Relaxed structures: Fm-3m Pt(100) on Fm-3m SrS(100)

9 cells of Pt(100) on 4 of SrS(100), with [01-1] along [011]; the film is strained by +2.1% and +2.1% in the plane and −3.5% along its normal. The learned potential PET-MAD placed the film on the substrate, for up to three pairs of terminations. DFT then relaxed up to 6 Å on each side of the interface, with the rest of the substrate held and the rest of the film rigid, and the same atoms of each slab alone.

The slab of Fm-3m SrS(100) alone (24 S and 24 Sr atoms), relaxed in r2SCAN+rVV10:
48
Lattice="8.5205 0 0 0 8.5205 0 0 0 28.8" pbc="T T F"
S 0.004 0.003 6.885
S 4.264 0.003 6.885
Sr 2.134 2.133 6.931
Sr 6.394 2.133 6.931
S 0.004 4.264 6.885
S 4.264 4.264 6.885
Sr 2.134 6.393 6.931
Sr 6.394 6.393 6.931
Sr 0.005 0.004 9.873
Sr 4.265 0.004 9.873
S 2.133 2.134 9.888
S 6.393 2.134 9.888
Sr 0.005 4.264 9.873
Sr 4.265 4.264 9.873
S 2.133 6.395 9.888
S 6.393 6.395 9.888
S 0 0 12.895
S 4.26 0 12.895
Sr 2.13 2.13 12.895
Sr 6.39 2.13 12.895
S 0 4.26 12.895
S 4.26 4.26 12.895
Sr 2.13 6.39 12.895
Sr 6.39 6.39 12.895
Sr 0 0 15.907
Sr 4.26 0 15.907
S 2.13 2.13 15.907
S 6.39 2.13 15.907
Sr 0 4.26 15.907
Sr 4.26 4.26 15.907
S 2.13 6.39 15.907
S 6.39 6.39 15.907
Sr 2.129 2.126 18.93
Sr 6.391 2.127 18.929
S 4.259 4.259 18.914
S 8.519 4.258 18.914
Sr 2.13 6.387 18.93
Sr 6.388 6.387 18.93
S 4.258 8.518 18.913
S 8.519 8.518 18.914
S 2.128 2.126 21.915
S 6.39 2.126 21.915
Sr 0.001 4.253 21.873
Sr 4.261 4.253 21.876
S 2.129 6.384 21.915
S 6.39 6.384 21.915
Sr 4.26 8.513 21.874
Sr 8.52 8.514 21.876
